Relaxed structures: Pnma NaMgF3(001) on I-42d CuInS2(110)

2 cells of NaMgF3(001) on 2 of CuInS2(110), with [010] along [1-10]; the film is strained by +2.9% and +2.0% in the plane and −1.9% along its normal. The learned potential PET-MAD placed the film on the substrate, for up to three pairs of terminations. DFT then relaxed up to 6 Å on each side of the interface, with the rest of the substrate held and the rest of the film rigid, and the same atoms of each slab alone.

The interface (24 Cu, 84 F, 24 In, 28 Mg, 28 Na and 48 S atoms), relaxed in r2SCAN+rVV10:
236
Lattice="4.4591 6.3681 0 -9.0945 6.3681 0 0 0 53.76" pbc="T T F"
S 1.046 3.769 6.651
S -1.272 10.137 6.651
S -1.075 0.843 6.775
S -3.393 7.211 6.775
In -5.427 5.997 7.383
In 1.35 5.997 7.383
Cu -0.854 2.984 7.451
Cu -3.172 9.352 7.451
Cu -4.719 3.312 8.633
Cu 2.058 3.312 8.633
S -2.435 3.916 8.72
S -4.753 10.284 8.72
In -9.027 6.399 8.8
In -2.251 6.399 8.8
S -6.765 7.344 8.94
S 0.012 7.344 8.94
S -5.639 4.064 10.625
S 1.138 4.064 10.625
In -1.183 3.179 10.734
Cu -5.688 6.367 10.734
Cu 1.089 6.367 10.734
In -3.501 9.547 10.734
S -3.504 7.072 10.86
S 3.273 7.072 10.86
S -6.908 7.072 12.571
S -0.131 7.072 12.571
Cu 0 0 12.684
In -4.547 3.184 12.684
In 2.229 3.184 12.684
Cu -2.318 6.368 12.684
S -2.231 4.072 12.797
S -4.549 10.441 12.797
S -1.072 0.888 14.515
S -3.39 7.256 14.515
Cu -1.159 3.184 14.628
In -5.706 6.368 14.628
In 1.071 6.368 14.628
Cu -3.477 9.552 14.628
S 1.028 3.888 14.74
S -1.29 10.256 14.74
S -2.36 3.888 16.458
S -4.678 10.256 16.458
In 0 0 16.571
Cu -4.547 3.184 16.571
Cu 2.23 3.184 16.571
In -2.318 6.368 16.571
S -6.778 7.256 16.684
S -0.001 7.257 16.684
S -5.619 4.072 18.402
S 1.157 4.073 18.402
In -1.159 3.184 18.515
Cu -5.706 6.368 18.515
Cu 1.071 6.368 18.515
In -3.477 9.552 18.515
S -3.519 7.072 18.627
S 3.257 7.072 18.627
S -6.908 7.072 20.345
S -0.131 7.072 20.345
Cu 0 0 20.458
In -4.547 3.184 20.458
In 2.23 3.184 20.458
Cu -2.318 6.368 20.458
S -2.231 4.072 20.571
S -4.549 10.441 20.571
S -1.072 0.888 22.289
S -3.39 7.256 22.289
Cu -1.159 3.184 22.402
In -5.706 6.368 22.402
In 1.071 6.368 22.402
Cu -3.477 9.552 22.402
S 1.028 3.888 22.515
S -1.29 10.256 22.515
S -2.362 3.867 24.23
S -4.699 10.243 24.214
In -2.303 6.345 24.333
Cu -0.081 9.543 24.335
In -4.623 12.722 24.334
Cu 2.21 3.196 24.36
S -6.779 7.279 24.456
S 0.002 7.263 24.466
S -5.661 4.134 26.102
S 1.113 4.142 26.151
In -3.457 9.502 26.229
In -1.141 3.134 26.271
Cu -5.758 6.411 26.33
Cu 0.999 6.424 26.371
S -3.512 7.038 26.407
S 3.249 7.038 26.403
Cu -8.635 6.218 27.649
Cu -1.868 6.222 27.713
In 2.185 3.221 28.163
In -4.678 3.277 28.169
S -2.256 4.05 28.275
S -6.717 7.122 28.278
S 0.051 7.189 28.312
S -4.52 10.43 28.253
F 0.417 2.749 29.468
F 2.077 5.074 29.532
F -4.769 4.968 29.595
F -1.89 9.174 29.577
Na -0.038 4.776 30.205
Na -4.428 7.739 30.225
F -2.443 6.444 30.415
Na 2.2 7.566 30.384
Na -6.79 4.767 30.568
Mg -7.774 7.83 30.647
F -6.31 9.172 30.598
Mg -3.232 4.651 30.737
Mg -1.038 7.814 30.683
Mg -5.546 10.971 30.719
F -4.618 12.708 30.789
F -3.996 2.8 30.957
F -4.086 9.984 31.542
F -1.616 4.048 31.63
F 0.168 6.535 31.594
F -6.347 6.809 31.555
F 0.594 2.264 32.257
F 2.538 5.023 32.301
F -3.966 5.395 32.344
F -1.949 8.24 32.33
F 2.488 7.733 32.708
F -1.974 10.87 32.891
Mg -0.96 3.041 33.204
Na -1.882 6.063 33.161
Mg -5.517 6.202 33.248
Mg 1.264 6.217 33.233
Na -6.497 9.253 33.171
Mg -3.252 9.417 33.24
Na -0.08 0.064 33.315
Na -0.106 9.549 33.278
F -4.576 7.946 33.538
F 0.032 4.718 33.706
F -7.088 6.898 34.245
F -4.443 10.665 34.243
F -2.532 3.677 34.255
F 0.123 7.476 34.256
F -0.278 2.086 34.81
F 2.393 5.915 34.831
F -4.816 5.36 34.889
F -2.223 9.051 34.881
F -2.268 6.326 35.37
F -6.815 9.51 35.37
Mg -3.245 4.638 35.845
Mg -7.792 7.822 35.845
Mg -1.015 7.822 35.844
Na 2.115 8.006 35.752
Mg -5.563 11.006 35.844
Na -2.433 11.19 35.752
Na 0.405 4.456 35.94
Na -4.142 7.64 35.94
F 0.236 9.32 36.318
F -4.311 12.504 36.318
F -1.672 4.008 36.862
F 0.116 6.561 36.862
F -6.219 7.192 36.862
F -4.431 9.745 36.862
F 0.601 2.413 37.413
F 2.391 4.97 37.411
F -3.946 5.597 37.413
F -2.157 8.154 37.411
F 2.507 7.73 37.957
F -2.041 10.914 37.957
Na -1.87 6.05 38.336
Na -6.417 9.234 38.336
Mg -0.971 3.046 38.43
Mg -5.518 6.231 38.43
Mg 1.258 6.23 38.43
Mg -3.29 9.414 38.43
Na 4.388 6.415 38.522
Na -0.159 9.599 38.522
F 0.009 4.731 38.906
F -4.538 7.915 38.906
F -2.542 3.677 39.449
F -7.09 6.861 39.449
F 0.125 7.491 39.448
F -4.422 10.675 39.448
F -0.271 2.083 39.996
F -4.818 5.267 39.996
F 2.401 5.9 39.996
F -2.147 9.084 39.996
F -2.268 6.326 40.54
F -6.815 9.51 40.54
Na 2.115 8.006 40.922
Na -2.433 11.19 40.922
Mg -3.245 4.638 41.015
Mg -7.792 7.822 41.015
Mg -1.015 7.822 41.014
Mg -5.563 11.006 41.014
Na 0.405 4.456 41.11
Na -4.142 7.64 41.11
F 0.236 9.32 41.488
F -4.311 12.504 41.488
F -1.672 4.008 42.032
F 0.116 6.561 42.032
F -6.219 7.192 42.032
F -4.431 9.745 42.032
F 0.575 2.418 42.601
F 2.378 4.994 42.601
F -3.972 5.602 42.601
F -2.169 8.178 42.601
F 2.504 7.731 43.195
F -2.043 10.915 43.195
Na -1.901 6.07 43.521
Na -6.448 9.254 43.521
Mg -0.989 3.065 43.642
Mg -5.537 6.249 43.642
Mg 1.236 6.244 43.642
Mg -3.311 9.428 43.642
Na 4.367 6.429 43.667
Na -0.18 9.613 43.667
F -0.031 4.761 44.108
F -4.578 7.945 44.108
F -2.596 3.814 44.501
F -7.143 6.998 44.501
F -0.023 7.497 44.497
F -4.57 10.681 44.497
F -0.283 2.212 45.301
F -4.83 5.396 45.301
F 2.278 5.87 45.303
F -2.269 9.054 45.303
F 2.149 3.237 46.052
Mg -3.227 4.588 46.133
F -2.399 6.421 46.052
Mg -7.774 7.772 46.133
Mg -0.96 7.825 46.134
Mg -5.508 11.009 46.134
Na 0.123 4.659 46.382
Na -4.424 7.843 46.382
Na 2.144 7.985 46.511
Na -2.403 11.169 46.511
F 0.038 9.459 46.59
F -4.509 12.643 46.59
F -1.812 3.816 47.122
F 0.245 6.76 47.129
F -6.359 7 47.122
F -4.302 9.944 47.129

The strained slab of Pnma NaMgF3(001) alone (84 F, 28 Mg and 28 Na atoms), relaxed in r2SCAN+rVV10:
140
Lattice="4.4591 6.3681 0 -9.0945 6.3681 0 0 0 30.72" pbc="T T F"
F -0.146 2.322 6.669
F -4.702 5.506 6.673
F 2.224 5.713 6.673
F -2.327 8.901 6.675
F -2.048 6.176 7.178
F -6.578 9.35 7.167
Na 0.291 4.541 7.266
Na -4.265 7.728 7.256
Na -2.082 1.464 7.402
Na -6.637 4.646 7.407
Mg -3.285 4.716 7.641
Mg -1.101 7.837 7.641
Mg -7.825 7.9 7.637
Mg -5.643 11.019 7.638
F 0.335 9.252 7.721
F -4.207 12.435 7.716
F -1.696 3.891 8.494
F 0.213 6.624 8.499
F -6.241 7.077 8.5
F -4.331 9.81 8.503
F 0.647 2.297 9.283
F 2.518 4.97 9.284
F -3.902 5.473 9.291
F -2.024 8.159 9.29
F 2.549 7.702 9.677
F -2.002 10.889 9.682
Mg -0.967 3.041 10.146
Na -1.861 6.047 10.118
Mg 1.266 6.232 10.147
Na -6.404 9.229 10.118
Mg -5.514 6.225 10.15
Na 4.41 6.398 10.249
Mg -3.28 9.416 10.15
Na -0.138 9.584 10.248
F -0.012 4.749 10.59
F -4.556 7.932 10.592
F -2.541 3.684 11.18
F -7.088 6.87 11.18
F 0.123 7.49 11.18
F -4.426 10.674 11.18
F -0.292 2.116 11.771
F -4.84 5.302 11.775
F 2.366 5.914 11.771
F -2.182 9.098 11.775
F -2.279 6.336 12.295
F -6.826 9.52 12.295
Na 2.104 8.015 12.677
Na -2.444 11.199 12.677
Mg -3.256 4.648 12.77
Mg -7.803 7.832 12.77
Mg -1.026 7.832 12.769
Mg -5.574 11.016 12.769
Na 0.394 4.466 12.866
Na -4.153 7.65 12.866
F 0.225 9.33 13.243
F -4.322 12.514 13.243
F -1.683 4.018 13.788
F 0.105 6.571 13.788
F -6.23 7.202 13.788
F -4.442 9.755 13.788
F 0.59 2.422 14.339
F 2.38 4.98 14.337
F -3.957 5.606 14.339
F -2.168 8.164 14.337
F 2.496 7.739 14.882
F -2.052 10.923 14.882
Na -1.881 6.06 15.261
Na -6.428 9.244 15.261
Mg -0.982 3.056 15.356
Mg -5.529 6.24 15.356
Mg 1.247 6.239 15.356
Na 4.377 6.424 15.448
Mg -3.301 9.423 15.356
Na -0.17 9.608 15.448
F -0.002 4.741 15.831
F -4.549 7.925 15.831
F -2.553 3.687 16.374
F -7.101 6.871 16.374
F 0.114 7.501 16.373
F -4.433 10.685 16.373
F -0.282 2.092 16.922
F -4.829 5.276 16.922
F 2.39 5.91 16.922
F -2.158 9.094 16.922
F -2.279 6.336 17.465
F -6.826 9.52 17.465
Na 2.104 8.015 17.847
Na -2.444 11.199 17.847
Mg -3.256 4.648 17.94
Mg -7.803 7.832 17.94
Mg -1.026 7.832 17.939
Mg -5.574 11.016 17.939
Na 0.394 4.466 18.036
Na -4.153 7.65 18.036
F 0.225 9.33 18.413
F -4.322 12.514 18.413
F -1.683 4.018 18.958
F 0.105 6.571 18.958
F -6.23 7.202 18.958
F -4.442 9.755 18.958
F 0.564 2.427 19.526
F 2.367 5.003 19.526
F -3.983 5.612 19.526
F -2.18 8.187 19.526
F 2.493 7.741 20.12
F -2.054 10.925 20.12
Na -1.912 6.079 20.446
Na -6.459 9.263 20.446
Mg -1 3.075 20.567
Mg -5.548 6.258 20.567
Mg 1.225 6.253 20.568
Na 4.356 6.439 20.593
Mg -3.322 9.437 20.568
Na -0.191 9.623 20.593
F -0.042 4.77 21.034
F -4.589 7.955 21.034
F -2.607 3.824 21.427
F -7.154 7.008 21.427
F -0.034 7.507 21.423
F -4.581 10.691 21.423
F -0.294 2.222 22.226
F -4.841 5.406 22.226
F 2.267 5.88 22.228
F -2.28 9.064 22.228
F 2.138 3.247 22.977
F -2.41 6.431 22.977
Mg -3.238 4.598 23.059
Mg -7.785 7.782 23.059
Mg -0.971 7.835 23.059
Mg -5.519 11.019 23.059
Na 0.112 4.669 23.307
Na -4.435 7.853 23.307
Na 2.134 7.995 23.436
Na -2.414 11.179 23.436
F 0.027 9.468 23.515
F -4.52 12.652 23.515
F -1.823 3.826 24.047
F -6.37 7.01 24.047
F 0.234 6.77 24.054
F -4.313 9.954 24.054
